Relaxed crystal structures

K2BC3N3 (Fdd2), relaxed in r2SCAN+rVV10:
{"group": "Fdd2", "cell": {"a": 10.589, "b": 13.209, "c": 8.9}, "sites": [["K", "16b", 0.084, 0.2056, 0], ["B", "8a", 0, 0, 0.2928], ["C", "8a", 0, 0, 0.1243], ["C", "16b", 0.1017, 0.4434, 0.8756], ["N", "8a", 0, 0, 0.9919], ["N", "16b", 0.0652, 0.151, 0.6867]]}

KBC4N4 (I41/a), relaxed in r2SCAN+rVV10:
{"group": "I4_1/a", "origin": 2, "cell": {"a": 6.881, "c": 13.959}, "sites": [["K", "4b", 0, 0.25, 0.625], ["B", "4a", 0, 0.25, 0.125], ["C", "16f", 0.1128, 0.0972, 0.1891], ["N", "16f", 0.1974, 0.9842, 0.2337]]}

K3BC2N2 (I4/mmm), relaxed in r2SCAN+rVV10:
{"group": "I4/mmm", "cell": {"a": 4.118, "c": 16.888}, "sites": [["B", "2a", 0, 0, 0], ["C", "4e", 0, 0, 0.0836], ["N", "4e", 0, 0, 0.1569], ["K", "4e", 0, 0, 0.3174], ["K", "2b", 0, 0, 0.5]]}

K3BC2N2 (Imm2), relaxed in r2SCAN+rVV10:
{"group": "Imm2", "cell": {"a": 4.175, "b": 15.751, "c": 4.459}, "sites": [["B", "2a", 0, 0, 0.193], ["C", "4d", 0, 0.0825, 0.054], ["N", "4d", 0, 0.1543, -0.0505], ["K", "4d", 0, 0.3262, -0.1009], ["K", "2b", 0, 0.5, 0.2215]]}

Ba3B2C4N4 (C2/m), relaxed in r2SCAN+rVV10:
{"group": "C2/m", "cell": {"a": 11.402, "b": 4.462, "c": 10.1, "beta": 109.09}, "sites": [["Ba", "2b", 0, 0.5, 0], ["Ba", "4i", 0.692, 0, 0.673], ["B", "4i", 1.0019, 0, 0.7718], ["C", "4i", 0.1353, 0, 0.8302], ["N", "4i", 0.2477, 0, 0.8716], ["C", "4i", 0.9314, 0, 0.6234], ["N", "4i", 0.857, 0, 0.5065]]}

KBCN (Ima2), relaxed in r2SCAN+rVV10:
{"group": "Ima2", "cell": {"a": 6.19, "b": 9.163, "c": 10.117}, "sites": [["B", "4a", 0, 0, 0.037], ["C", "4a", 0, 0, 0.1881], ["N", "4a", 0, 0, 0.3044], ["B", "4b", 0.25, 0.0017, 0.9706], ["C", "4b", 0.25, 0.9531, 0.8269], ["N", "4b", 0.25, 0.9024, 0.7193], ["K", "4b", 0.25, 0.2688, 0.2087], ["K", "4b", 0.25, 0.8253, 0.4599]]}

KBCN (Ima2), relaxed in r2SCAN+rVV10:
{"group": "Ima2", "cell": {"a": 6.148, "b": 9.124, "c": 10.224}, "sites": [["B", "4a", 0, 0, 0.037], ["N", "4a", 0, 0, 0.1833], ["C", "4a", 0, 0, 0.2982], ["B", "4b", 0.25, 0.0085, 0.9708], ["C", "4b", 0.25, 0.956, 0.8306], ["N", "4b", 0.25, 0.9016, 0.7251], ["K", "4b", 0.25, 0.2729, 0.1984], ["K", "4b", 0.25, 0.8165, 0.4708]]}

KBCN (Cc), relaxed in r2SCAN+rVV10:
{"group": "Ia", "cell": {"a": 6.24, "b": 9.053, "c": 10.154, "beta": 96.42}, "sites": [["B", "4a", 0.009, 0.0003, 0.037], ["N", "4a", 0.0348, 0.0105, 0.185], ["C", "4a", 1.054, 0.0201, 0.3012], ["B", "4a", 0.2452, 0.0056, 0.9714], ["C", "4a", 0.2185, 0.963, 0.8264], ["N", "4a", 0.2011, 0.921, 0.7152], ["K", "4a", 0.3173, 0.267, 0.2008], ["K", "4a", 0.3129, 0.8219, 0.4808]]}

KBCN (Cc), relaxed in r2SCAN:
{"group": "Ia", "cell": {"a": 6.255, "b": 9.151, "c": 10.215, "beta": 95.56}, "sites": [["B", "4a", 0.01, 0.0009, 0.037], ["N", "4a", 0.0328, 0.0102, 0.184], ["C", "4a", 0.0501, 0.0186, 0.2994], ["B", "4a", 0.2478, 0.0046, 0.972], ["C", "4a", 0.223, 0.9619, 0.8281], ["N", "4a", 0.2057, 0.9192, 0.7181], ["K", "4a", 0.3163, 0.2675, 0.2027], ["K", "4a", 0.3074, 0.8212, 0.4793]]}

Ca3B2C4N4 (C2/m), relaxed in r2SCAN+rVV10:
{"group": "C2/m", "cell": {"a": 11.666, "b": 3.829, "c": 8.76, "beta": 107.94}, "sites": [["Ca", "2b", 0, 0.5, 0], ["Ca", "4i", 0.6921, 0, 0.6451], ["B", "4i", 0.0545, 0, 0.802], ["C", "4i", 0.1818, 0, 0.8355], ["N", "4i", 0.2882, 0, 0.8481], ["C", "4i", 0.9551, 0, 0.659], ["N", "4i", 0.8639, 0, 0.5434]]}

Mg3B2C4N4 (C2/m), relaxed in r2SCAN+rVV10:
{"group": "C2/m", "cell": {"a": 11.417, "b": 3.382, "c": 8.317, "beta": 109.82}, "sites": [["Mg", "2b", 0, 0.5, 0], ["Mg", "4i", 0.7105, 0, 0.6349], ["B", "4i", 0.0568, 0, 0.8177], ["C", "4i", 0.1856, 0, 0.8328], ["N", "4i", 0.292, 0, 0.8333], ["C", "4i", 0.9567, 0, 0.6613], ["N", "4i", 0.8613, 0, 0.5349]]}

Be3B2C4N4 (C2), relaxed in r2SCAN+rVV10:
{"group": "C2", "cell": {"a": 9.689, "b": 4.757, "c": 7.756, "beta": 122.39}, "sites": [["Be", "2a", 0, 0.33, 0], ["Be", "4c", 0.3357, -0.0868, 0.6459], ["B", "4c", 0.0282, 0.1424, 0.787], ["C", "4c", 0.1939, 0.0947, 0.8297], ["N", "4c", 0.3228, 0.0186, 0.8631], ["C", "4c", 0.933, -0.0908, 0.6621], ["N", "4c", 0.837, -0.2659, 0.5456]]}

K3BC2N2 (Cm), relaxed in r2SCAN:
{"group": "Cm", "cell": {"a": 5.687, "b": 14.558, "c": 4.566, "beta": 117.27}, "sites": [["K", "2a", 0, 0, 0], ["K", "4b", 0.0694, 0.3364, 0.3168], ["B", "2a", 0.4018, 0, 0.7271], ["C", "4b", 0.2578, 0.0864, 0.6397], ["N", "4b", 0.1476, 0.1604, 0.5695]]}
